Relaxed crystal structures

Ti3AsNH (Cmcm), relaxed in r2SCAN:
{"group": "Cmcm", "cell": {"a": 3.276, "b": 10.654, "c": 7.822}, "sites": [["Ti", "4c", 0, 0.0582, 0.25], ["Ti", "8f", 0, 0.3701, 0.0531], ["As", "4c", 0, 0.7408, 0.25], ["N", "4a", 0, 0, 0], ["H", "4c", 0, 0.4641, 0.25]]}
